Relaxed point defects in InCaP12ON21 (P21/m)

Each is one defect in a periodic cell, named by the atoms that it adds and removes. Nearby atoms may have rearranged, and its site needn't be the most stable one. Unless it was free, the lattice is the bulk crystal's, which may come from another functional.

One interstitial H atom (Ca4HIn4N84O4P48, charge -1), loosely relaxed in r2SCAN+rVV10:
145
Lattice="4.9864 -8.2753 -0.0424 4.9864 8.2753 -0.0424 1.6175 0 18.7317" pbc="T T T"
In 3.774 -6.249 0.038
In 1.252 -2.065 0.048
In 6.239 -2.078 -0.024
In 3.74 2.035 0.011
N 7.8 3.6 1.243
N 5.287 4.609 1.239
N 5.294 -3.642 1.262
N 5.282 -0.542 1.288
N 2.781 0.5 1.342
N 7.802 0.488 1.327
N 2.795 3.587 1.296
N 5.276 7.737 1.336
N 8.125 -2.099 1.44
N 5.642 2.035 1.436
N 5.626 -6.234 1.506
N 3.142 -2.086 1.471
P 6.282 -4.796 1.886
P 3.798 -3.513 1.898
P 3.785 -0.655 1.932
P 8.777 -0.685 1.947
P 6.282 0.609 1.907
P 6.295 3.467 1.859
P 3.796 4.744 1.885
P 1.289 0.6 2.02
N 6.487 3.738 3.433
N 6.489 -4.452 3.457
N 4.003 -3.768 3.493
N 3.977 -0.369 3.521
N 6.459 0.322 3.479
N 3.996 4.478 3.475
N 8.925 -0.49 3.567
N 1.451 0.296 3.589
O 5.891 6.122 3.826
O 5.61 -2.058 4.387
P 5.554 4.653 4.428
P 5.536 -3.647 4.54
N 8.027 2.096 4.45
P 8.017 3.635 4.527
P 5.518 -0.463 4.562
P 2.947 0.485 4.587
P 8.078 0.557 4.607
N 3.074 2.055 4.623
P 3.049 3.611 4.59
P 5.457 7.541 4.696
N 6.984 -3.788 5.533
N 9.524 0.458 5.542
N 6.984 4.532 5.508
N 4.493 -4.344 5.589
N 1.997 -0.447 5.613
N 6.978 -0.28 5.575
N 4.46 0.181 5.614
N 4.512 3.984 5.55
H 4.94 6.595 5.633
P 4.677 -4.717 7.224
P 7.166 -3.469 7.184
P 7.169 -0.582 7.22
P 4.663 0.629 7.211
P 9.661 0.688 7.168
P 4.676 3.552 7.174
P 7.157 4.794 7.18
P 2.168 -0.622 7.267
N 5.278 2.092 7.425
N 7.79 -2.032 7.512
N 5.294 -6.147 7.556
N 2.779 -2.058 7.627
N 8.169 3.676 7.741
N 5.694 -3.607 7.802
N 3.186 0.499 7.821
N 8.187 0.521 7.797
N 3.197 3.688 7.78
N 5.692 4.624 7.805
N 5.68 7.853 7.823
N 5.7 -0.427 7.853
Ca 7.045 -6.189 9.276
Ca 4.569 -2.048 9.347
Ca 7.018 2.091 9.254
Ca 4.573 6.232 9.321
N 5.906 -7.796 10.837
N 5.902 -4.604 10.826
N 8.405 -3.649 10.838
N 5.906 0.48 10.838
N 5.903 3.671 10.826
N 3.42 -3.651 10.884
N 3.421 -0.479 10.893
N 8.408 -0.486 10.852
N 3.813 2.073 11.147
N 8.794 2.07 11.104
N 6.305 -2.064 11.207
N 6.307 6.211 11.201
P 4.435 -4.766 11.446
P 6.924 -3.52 11.432
P 6.926 -0.61 11.437
P 9.422 0.631 11.409
P 4.436 3.515 11.446
P 6.925 4.755 11.43
P 1.939 -0.61 11.479
P 4.437 0.633 11.454
N 4.626 -4.475 13.107
N 7.116 -3.949 13.052
N 2.128 -0.195 13.101
N 7.114 -0.189 13.058
N 4.623 0.333 13.115
N 9.61 0.332 13.073
N 4.625 3.808 13.106
N 7.116 4.327 13.051
P 6.068 -7.8 14.118
P 6.071 -4.624 14.112
P 3.576 -3.628 14.108
P 8.561 -3.624 14.066
N 3.516 -2.074 14.129
N 8.493 -2.071 14.093
P 3.574 -0.522 14.111
P 8.558 -0.518 14.068
P 6.068 0.479 14.118
P 6.071 3.655 14.111
O 5.998 -6.212 14.292
O 5.99 2.067 14.292
N 7.589 -4.5 15.147
N 7.588 3.776 15.146
N 5.101 -3.831 15.191
N 5.1 -0.322 15.194
N 10.086 -0.321 15.155
N 2.601 0.345 15.198
N 7.587 0.351 15.154
N 5.101 4.453 15.187
P 7.782 -4.786 16.748
P 10.282 -0.646 16.742
P 7.783 3.491 16.748
P 5.29 -3.52 16.781
P 5.296 -0.649 16.781
P 2.8 0.626 16.797
P 7.786 0.632 16.753
P 5.293 4.758 16.777
N 5.952 -2.084 17.176
N 3.46 2.058 17.202
N 8.449 2.061 17.158
N 5.949 6.193 17.181
N 8.774 -3.624 17.342
N 6.292 -7.769 17.388
N 6.284 -4.682 17.374
N 3.784 -3.619 17.385
N 3.793 -0.534 17.394
N 8.778 -0.528 17.353
N 6.289 0.508 17.382
N 6.281 3.592 17.365

One interstitial H atom (Ca4HIn4N84O4P48, atomic moments summing to 0.8 μB), loosely relaxed in r2SCAN+rVV10:
145
Lattice="4.9864 -8.2753 -0.0424 4.9864 8.2753 -0.0424 1.6175 0 18.7317" pbc="T T T"
In 8.719 2.039 -0.07
In 6.242 -2.068 -0.033
In 3.776 2.034 -0.001
N 5.325 -3.659 1.267
N 5.295 -0.542 1.324
N 7.786 0.508 1.299
N 2.838 3.598 1.295
N 7.805 3.583 1.251
N 5.313 4.641 1.255
N 5.31 7.725 1.312
N 5.661 -6.24 1.438
N 8.143 -2.078 1.425
N 2.832 0.488 1.369
N 3.158 -2.11 1.472
N 5.64 2.047 1.496
P 6.321 -4.818 1.858
P 3.82 -3.538 1.881
P 8.787 -0.65 1.885
P 1.315 0.614 1.938
P 6.301 3.484 1.87
P 3.818 4.773 1.881
P 3.808 -0.695 1.959
P 6.287 0.607 1.952
N 6.501 3.839 3.446
N 6.514 -4.601 3.467
N 4.021 -3.815 3.474
N 8.972 -0.357 3.48
N 6.435 0.298 3.53
N 1.486 0.365 3.545
N 4.015 4.534 3.487
N 3.942 -0.502 3.587
O 5.895 -2.173 3.865
P 5.556 -3.649 4.443
N 3.147 2.083 4.449
O 5.603 6.23 4.406
P 7.932 0.498 4.544
P 8.036 3.617 4.543
P 5.548 4.637 4.528
P 5.463 -0.703 4.649
P 3.03 0.496 4.6
N 8.056 2.062 4.569
P 3.05 3.683 4.565
P 5.489 7.821 4.569
N 6.987 -3.762 5.52
N 6.985 4.496 5.525
N 4.507 -4.286 5.562
H 4.865 -1.566 5.614
N 6.96 -0.421 5.56
N 1.966 -0.277 5.622
N 9.427 0.193 5.579
N 4.483 0.519 5.553
N 4.494 3.909 5.57
P 4.667 -4.718 7.188
P 7.152 -3.473 7.195
P 7.131 -0.61 7.216
P 9.627 0.638 7.181
P 4.646 0.711 7.223
P 4.674 3.57 7.224
P 7.162 4.818 7.179
P 2.159 -0.576 7.275
N 5.265 -6.179 7.435
N 2.795 -2.019 7.549
N 5.293 2.136 7.538
N 7.752 -2.042 7.572
N 8.173 3.7 7.739
N 5.688 -3.645 7.807
N 5.639 -0.425 7.783
N 3.173 0.54 7.83
N 8.143 0.513 7.773
N 3.185 3.686 7.785
N 5.682 4.687 7.779
N 5.676 7.848 7.852
Ca 7.015 -6.169 9.292
Ca 4.572 -2.047 9.349
Ca 7.056 2.104 9.307
Ca 4.566 6.227 9.373
N 5.909 -7.789 10.832
N 5.901 -4.594 10.823
N 8.404 -3.65 10.837
N 8.41 -0.471 10.843
N 5.908 0.482 10.824
N 5.9 3.683 10.817
N 3.416 -3.649 10.876
N 3.423 -0.477 10.885
N 3.813 2.075 11.14
N 8.803 2.078 11.104
N 6.31 -2.058 11.196
N 6.308 6.219 11.204
P 4.436 -4.755 11.448
P 6.925 -3.514 11.431
P 6.928 -0.604 11.431
P 4.44 0.636 11.447
P 9.428 0.638 11.411
P 4.436 3.515 11.444
P 6.924 4.762 11.431
P 1.943 -0.603 11.477
N 7.12 -3.942 13.049
N 7.119 4.333 13.048
N 4.629 -4.461 13.104
N 2.135 -0.183 13.096
N 7.12 -0.189 13.051
N 4.631 0.335 13.108
N 9.616 0.335 13.068
N 4.629 3.806 13.103
P 6.074 -7.79 14.112
P 6.076 -4.617 14.107
P 3.579 -3.617 14.104
P 8.567 -3.622 14.062
N 3.512 -2.065 14.136
N 8.508 -2.07 14.089
P 3.578 -0.513 14.106
P 8.566 -0.518 14.063
P 6.075 0.482 14.111
P 6.076 3.654 14.106
O 5.996 -6.204 14.285
O 6.005 2.068 14.283
N 7.594 -4.496 15.144
N 10.096 -0.315 15.149
N 7.595 0.35 15.15
N 7.595 3.779 15.142
N 5.108 -3.821 15.185
N 5.108 -0.315 15.192
N 2.609 0.359 15.193
N 5.107 4.446 15.187
P 7.793 -4.781 16.743
P 10.294 -0.645 16.73
P 7.797 0.629 16.745
P 7.792 3.492 16.739
P 5.304 -3.513 16.771
P 5.307 -0.643 16.775
P 2.811 0.636 16.789
P 5.302 4.759 16.773
N 5.961 -2.078 17.178
N 3.474 2.065 17.202
N 8.457 2.062 17.155
N 5.963 6.194 17.173
N 8.785 -3.62 17.342
N 8.792 -0.527 17.348
N 6.303 -7.769 17.385
N 6.294 -4.674 17.37
N 3.8 -3.625 17.381
N 3.805 -0.522 17.393
N 6.304 0.508 17.385
N 6.296 3.599 17.37
In 2.872 -2.076 18.712

One interstitial H atom (Ca8HIn8N168O8P96, charge +1), relaxed in r2SCAN+rVV10:
289
Lattice="9.9727 -8.2753 -0.0848 9.9727 8.2753 -0.0848 1.6175 0 18.7317" pbc="T T T"
In 11.242 -2.069 -0.07
In 16.215 -2.068 -0.122
In 13.718 2.063 -0.086
In 11.223 6.206 -0.088
In 8.738 -6.212 -0.045
In 6.235 -2.068 -0.029
In 3.746 2.075 -0.001
In 8.737 2.075 -0.045
N 12.784 -4.656 1.229
N 10.284 -3.62 1.23
N 15.273 -3.615 1.197
N 10.284 -0.518 1.23
N 15.274 -0.522 1.197
N 12.784 0.517 1.228
N 17.772 0.519 1.19
N 12.785 3.616 1.231
N 10.288 4.661 1.24
N 10.288 7.752 1.24
N 7.797 -4.658 1.269
N 5.301 -3.617 1.283
N 5.301 -0.521 1.283
N 2.813 0.521 1.315
N 7.797 0.521 1.27
N 7.799 3.619 1.275
N 10.627 -6.208 1.436
N 13.115 -2.069 1.416
N 10.627 2.07 1.436
N 15.612 2.068 1.4
N 3.144 -2.069 1.498
N 8.128 -2.069 1.453
N 5.64 2.07 1.484
N 8.129 6.207 1.459
P 11.281 -4.772 1.844
P 13.779 -3.499 1.835
P 13.779 -0.639 1.834
P 18.766 -0.64 1.793
P 11.281 0.634 1.844
P 16.27 0.633 1.805
P 11.283 3.506 1.846
P 13.778 4.777 1.834
P 6.296 -4.773 1.889
P 8.79 -3.499 1.873
P 3.805 -0.639 1.919
P 8.79 -0.638 1.873
P 1.31 0.631 1.931
P 6.296 0.636 1.89
P 6.297 3.506 1.889
P 8.793 4.778 1.878
N 11.479 -4.451 3.424
N 13.98 -3.778 3.428
N 13.98 -0.36 3.428
N 18.967 -0.361 3.387
N 11.479 0.313 3.424
N 16.467 0.312 3.386
N 11.48 3.824 3.428
N 13.98 4.499 3.429
N 6.494 -4.451 3.47
N 8.993 -3.777 3.468
N 4.008 -0.361 3.514
N 8.993 -0.361 3.468
N 1.507 0.313 3.513
N 6.494 0.313 3.47
N 6.494 3.826 3.47
N 8.995 4.499 3.472
O 10.58 -2.069 4.342
O 15.565 -2.069 4.305
O 10.581 6.207 4.346
O 5.595 -2.069 4.39
N 8.078 -6.207 4.516
P 13.015 -4.656 4.512
P 10.518 -3.656 4.508
P 15.505 -3.656 4.468
P 10.518 -0.482 4.508
P 15.506 -0.482 4.468
P 13.015 0.518 4.512
P 18.001 0.517 4.47
N 8.078 2.069 4.516
N 13.064 2.069 4.474
P 13.014 3.621 4.513
P 10.518 4.62 4.511
P 10.518 7.793 4.511
P 8.028 -4.655 4.554
P 5.532 -3.656 4.553
P 5.532 -0.482 4.553
P 3.041 0.517 4.597
P 8.028 0.518 4.554
N 3.091 2.068 4.559
P 8.028 3.621 4.555
N 14.464 -4.346 5.519
N 11.966 -3.801 5.504
N 11.966 -0.336 5.504
N 16.953 -0.337 5.465
N 14.464 0.208 5.519
N 19.45 0.207 5.478
N 14.463 3.931 5.52
N 11.966 4.475 5.508
N 9.476 -4.345 5.56
N 6.98 -3.802 5.55
N 1.994 -0.337 5.593
N 6.98 -0.336 5.55
N 4.49 0.206 5.605
N 9.476 0.208 5.56
N 9.477 3.931 5.563
N 6.98 4.475 5.55
P 14.652 -4.755 7.141
P 17.143 -0.63 7.124
P 14.652 0.617 7.141
P 19.64 0.616 7.1
P 14.653 3.523 7.142
P 9.666 -4.754 7.183
P 7.169 -3.508 7.209
P 12.156 -3.508 7.163
P 7.17 -0.629 7.209
P 12.156 -0.63 7.163
P 4.68 0.615 7.227
P 9.667 0.616 7.183
P 9.667 3.522 7.185
P 7.17 4.767 7.209
P 12.156 4.768 7.167
P 2.183 -0.631 7.252
N 10.283 -6.206 7.427
N 17.764 -2.069 7.434
N 10.283 2.069 7.427
N 15.269 2.07 7.385
N 7.791 -2.069 7.52
N 12.779 -2.069 7.473
N 5.296 2.068 7.469
N 12.779 6.206 7.479
N 13.171 -4.622 7.729
N 15.675 -3.668 7.743
N 15.675 -0.47 7.743
N 13.171 0.484 7.729
N 18.159 0.482 7.69
N 13.173 3.656 7.734
N 8.187 -4.62 7.777
N 5.702 -3.665 7.831
N 10.688 -3.664 7.782
N 5.702 -0.473 7.831
N 10.688 -0.473 7.782
N 3.2 0.481 7.818
N 8.187 0.482 7.777
N 8.186 3.656 7.775
N 10.689 4.61 7.787
N 10.689 7.804 7.787
Ca 12.025 -6.213 9.238
Ca 12.025 2.074 9.238
Ca 17.003 2.061 9.193
Ca 9.556 -2.069 9.295
Ca 14.544 -2.069 9.258
Ca 7.031 2.077 9.278
Ca 9.552 6.207 9.307
Ca 4.567 -2.069 9.355
N 15.885 0.477 10.747
N 15.878 3.67 10.745
N 10.893 -7.799 10.789
N 10.893 -4.609 10.773
N 13.4 -3.654 10.786
N 8.41 -3.647 10.848
N 8.41 -0.491 10.848
N 13.399 -0.484 10.786
N 18.385 -0.487 10.762
N 5.905 0.468 10.83
N 10.893 0.471 10.773
N 5.913 3.661 10.832
N 10.893 3.661 10.789
N 8.412 4.625 10.847
N 13.395 4.624 10.805
N 3.422 -0.486 10.89
N 8.799 -6.207 11.087
N 11.297 -2.069 11.14
N 16.281 -2.069 11.098
N 3.817 2.07 11.137
N 8.799 2.069 11.087
N 13.79 2.067 11.052
N 11.294 6.206 11.153
N 6.315 -2.069 11.272
P 16.902 -0.619 11.344
P 19.397 0.629 11.32
P 9.427 -4.773 11.38
P 14.415 -4.765 11.356
P 6.931 -3.534 11.437
P 11.92 -3.522 11.369
P 6.931 -0.603 11.437
P 11.919 -0.616 11.369
P 4.434 0.632 11.445
P 9.427 0.636 11.38
P 14.415 0.627 11.356
P 9.424 3.508 11.404
P 14.407 3.506 11.36
P 6.929 4.756 11.429
P 11.91 4.753 11.388
P 1.937 -0.615 11.473
N 14.601 -4.466 13.018
N 12.108 -3.939 12.992
N 12.108 -0.2 12.992
N 17.088 -0.214 12.971
N 14.6 0.328 13.018
N 19.581 0.355 12.986
N 14.597 3.797 13.025
N 12.096 4.334 13.013
N 9.627 -4.481 13.053
N 7.129 -3.99 13.067
N 2.123 -0.197 13.098
N 7.129 -0.147 13.067
N 4.624 0.341 13.11
N 9.627 0.344 13.053
N 9.608 3.783 13.07
N 7.115 4.353 13.056
H 7.294 -2.069 13.761
P 13.554 -3.616 14.01
N 13.483 -2.069 14.033
N 18.505 -2.069 14.003
P 13.554 -0.522 14.009
P 18.54 -0.516 13.98
P 16.044 0.462 14.025
P 16.024 3.622 14.028
P 13.539 4.653 14.014
N 13.506 6.206 14.038
P 11.054 -7.784 14.071
P 11.082 -4.608 14.057
P 8.583 -3.733 14.091
N 8.254 -2.069 14.094
P 3.567 -0.516 14.098
P 8.583 -0.404 14.091
P 6.051 0.516 14.113
P 11.082 0.47 14.057
P 11.054 3.646 14.071
P 6.071 3.676 14.11
P 8.567 4.655 14.064
O 15.954 2.05 14.202
O 10.973 -6.188 14.275
O 5.983 2.087 14.286
O 10.973 2.05 14.274
N 12.565 -4.476 15.095
N 15.069 -3.812 15.102
N 10.08 -3.734 15.102
N 10.08 -0.403 15.102
N 15.068 -0.325 15.102
N 20.063 -0.307 15.064
N 12.565 0.338 15.095
N 17.56 0.353 15.065
N 7.588 3.785 15.149
N 12.581 3.774 15.101
N 10.091 4.444 15.149
N 15.094 4.455 15.105
N 7.605 -4.559 15.162
N 5.12 -0.317 15.19
N 2.608 0.364 15.186
N 7.604 0.421 15.163
P 20.257 -0.635 16.648
P 12.764 -4.774 16.693
P 10.27 -3.492 16.73
P 15.26 -3.501 16.691
P 10.27 -0.645 16.73
P 15.26 -0.637 16.691
P 12.764 0.636 16.694
P 17.756 0.628 16.666
P 12.773 3.496 16.701
P 10.284 4.773 16.733
P 15.273 4.769 16.695
P 7.785 -4.799 16.771
P 5.3 -0.632 16.78
P 2.8 0.641 16.786
P 7.785 0.661 16.772
P 7.783 3.51 16.75
N 13.429 -6.199 17.108
N 10.93 -2.069 17.137
N 15.914 -2.069 17.1
N 13.429 2.062 17.108
N 18.42 2.054 17.099
N 10.944 6.207 17.131
N 5.956 -2.069 17.178
N 8.448 2.084 17.184
N 11.279 -7.752 17.335
N 11.252 -4.668 17.295
N 8.77 -3.616 17.335
N 13.752 -3.614 17.296
N 8.77 -0.521 17.336
N 13.752 -0.525 17.296
N 18.752 -0.531 17.258
N 11.252 0.531 17.295
N 16.256 0.521 17.29
N 11.279 3.615 17.335
N 16.262 3.61 17.301
N 8.779 4.669 17.343
N 13.768 4.656 17.298
N 3.795 -0.52 17.382
N 6.289 0.528 17.386
N 6.283 3.616 17.375
